Relaxed structures: Zn3CoN

A uniaxial stress strained Zn3CoN along [001]. Positive strain is tensile. Indices refer to the conventional cell of the ordered crystal (P4/mmm). The atoms and the rest of the lattice relaxed, so that the only stress is the imposed one.

Zn3CoN (P4/mmm), spin-polarized, relaxed in SCAN+rVV10 (VASP):
{"group": "P4/mmm", "cell": {"a": 4.12, "c": 3.616}, "sites": [["Co", "1c", 0.5, 0.5, 0], ["N", "1d", 0.5, 0.5, 0.5], ["Zn", "1a", 0, 0, 0], ["Zn", "2e", 0, 0.5, 0.5]]}

Zn3CoN (P4/mmm), -2% uniaxial strain along [001], spin-polarized, relaxed in r2SCAN (our DFT code):
{"group": "P4/mmm", "cell": {"a": 4.173, "c": 3.555}, "sites": [["Co", "1c", 0.5, 0.5, 0], ["N", "1d", 0.5, 0.5, 0.5], ["Zn", "1a", 0, 0, 0], ["Zn", "2e", 0, 0.5, 0.5]]}

Zn3CoN (P4/mmm), -2% uniaxial strain along [001], spin-polarized, relaxed in PBEsol (our DFT code):
{"group": "P4/mmm", "cell": {"a": 4.171, "c": 3.522}, "sites": [["Co", "1c", 0.5, 0.5, 0], ["N", "1d", 0.5, 0.5, 0.5], ["Zn", "1a", 0, 0, 0], ["Zn", "2e", 0, 0.5, 0.5]]}

Zn3CoN (P4/mmm), -2% uniaxial strain along [001], spin-polarized, relaxed in SCAN+rVV10 (VASP):
{"group": "P4/mmm", "cell": {"a": 4.147, "c": 3.543}, "sites": [["Co", "1c", 0.5, 0.5, 0], ["N", "1d", 0.5, 0.5, 0.5], ["Zn", "1a", 0, 0, 0], ["Zn", "2e", 0, 0.5, 0.5]]}

Zn3CoN (P4/mmm), -1% uniaxial strain along [001], spin-polarized, relaxed in r2SCAN (our DFT code):
{"group": "P4/mmm", "cell": {"a": 4.158, "c": 3.591}, "sites": [["Co", "1c", 0.5, 0.5, 0], ["N", "1d", 0.5, 0.5, 0.5], ["Zn", "1a", 0, 0, 0], ["Zn", "2e", 0, 0.5, 0.5]]}

Zn3CoN (P4/mmm), -1% uniaxial strain along [001], spin-polarized, relaxed in PBEsol (our DFT code):
{"group": "P4/mmm", "cell": {"a": 4.152, "c": 3.558}, "sites": [["Co", "1c", 0.5, 0.5, 0], ["N", "1d", 0.5, 0.5, 0.5], ["Zn", "1a", 0, 0, 0], ["Zn", "2e", 0, 0.5, 0.5]]}

Zn3CoN (P4/mmm), -1% uniaxial strain along [001], spin-polarized, relaxed in SCAN+rVV10 (VASP):
{"group": "P4/mmm", "cell": {"a": 4.135, "c": 3.579}, "sites": [["Co", "1c", 0.5, 0.5, 0], ["N", "1d", 0.5, 0.5, 0.5], ["Zn", "1a", 0, 0, 0], ["Zn", "2e", 0, 0.5, 0.5]]}

Zn3CoN (P4/mmm), +1% uniaxial strain along [001], spin-polarized, relaxed in r2SCAN (our DFT code):
{"group": "P4/mmm", "cell": {"a": 4.13, "c": 3.664}, "sites": [["Co", "1c", 0.5, 0.5, 0], ["N", "1d", 0.5, 0.5, 0.5], ["Zn", "1a", 0, 0, 0], ["Zn", "2e", 0, 0.5, 0.5]]}

Zn3CoN (P4/mmm), +1% uniaxial strain along [001], spin-polarized, relaxed in PBEsol (our DFT code):
{"group": "P4/mmm", "cell": {"a": 4.118, "c": 3.63}, "sites": [["Co", "1c", 0.5, 0.5, 0], ["N", "1d", 0.5, 0.5, 0.5], ["Zn", "1a", 0, 0, 0], ["Zn", "2e", 0, 0.5, 0.5]]}

Zn3CoN (P4/mmm), +1% uniaxial strain along [001], spin-polarized, relaxed in SCAN+rVV10 (VASP):
{"group": "P4/mmm", "cell": {"a": 4.107, "c": 3.652}, "sites": [["Co", "1c", 0.5, 0.5, 0], ["N", "1d", 0.5, 0.5, 0.5], ["Zn", "1a", 0, 0, 0], ["Zn", "2e", 0, 0.5, 0.5]]}

Zn3CoN (P4/mmm), +2% uniaxial strain along [001], spin-polarized, relaxed in r2SCAN (our DFT code):
{"group": "P4/mmm", "cell": {"a": 4.117, "c": 3.7}, "sites": [["Co", "1c", 0.5, 0.5, 0], ["N", "1d", 0.5, 0.5, 0.5], ["Zn", "1a", 0, 0, 0], ["Zn", "2e", 0, 0.5, 0.5]]}

Zn3CoN (P4/mmm), +2% uniaxial strain along [001], spin-polarized, relaxed in PBEsol (our DFT code):
{"group": "P4/mmm", "cell": {"a": 4.102, "c": 3.666}, "sites": [["Co", "1c", 0.5, 0.5, 0], ["N", "1d", 0.5, 0.5, 0.5], ["Zn", "1a", 0, 0, 0], ["Zn", "2e", 0, 0.5, 0.5]]}

Zn3CoN (P4/mmm), +2% uniaxial strain along [001], spin-polarized, relaxed in SCAN+rVV10 (VASP):
{"group": "P4/mmm", "cell": {"a": 4.083, "c": 3.688}, "sites": [["Co", "1c", 0.5, 0.5, 0], ["N", "1d", 0.5, 0.5, 0.5], ["Zn", "1a", 0, 0, 0], ["Zn", "2e", 0, 0.5, 0.5]]}

Zn3CoN (P4/mmm), +2% uniaxial strain along [001], other dimensions held, spin-polarized, relaxed in r2SCAN (our DFT code):
{"group": "P4/mmm", "cell": {"a": 4.144, "c": 3.7}, "sites": [["Co", "1c", 0.5, 0.5, 0], ["N", "1d", 0.5, 0.5, 0.5], ["Zn", "1a", 0, 0, 0], ["Zn", "2e", 0, 0.5, 0.5]]}

Zn3CoN (P4/mmm), +2% uniaxial strain along [001], other dimensions held, spin-polarized, relaxed in PBEsol (our DFT code):
{"group": "P4/mmm", "cell": {"a": 4.135, "c": 3.666}, "sites": [["Co", "1c", 0.5, 0.5, 0], ["N", "1d", 0.5, 0.5, 0.5], ["Zn", "1a", 0, 0, 0], ["Zn", "2e", 0, 0.5, 0.5]]}

Zn3CoN (P4/mmm), +2% uniaxial strain along [001], other dimensions held, spin-polarized, relaxed in SCAN+rVV10 (VASP):
{"group": "P4/mmm", "cell": {"a": 4.121, "c": 3.688}, "sites": [["Co", "1c", 0.5, 0.5, 0], ["N", "1d", 0.5, 0.5, 0.5], ["Zn", "1a", 0, 0, 0], ["Zn", "2e", 0, 0.5, 0.5]]}
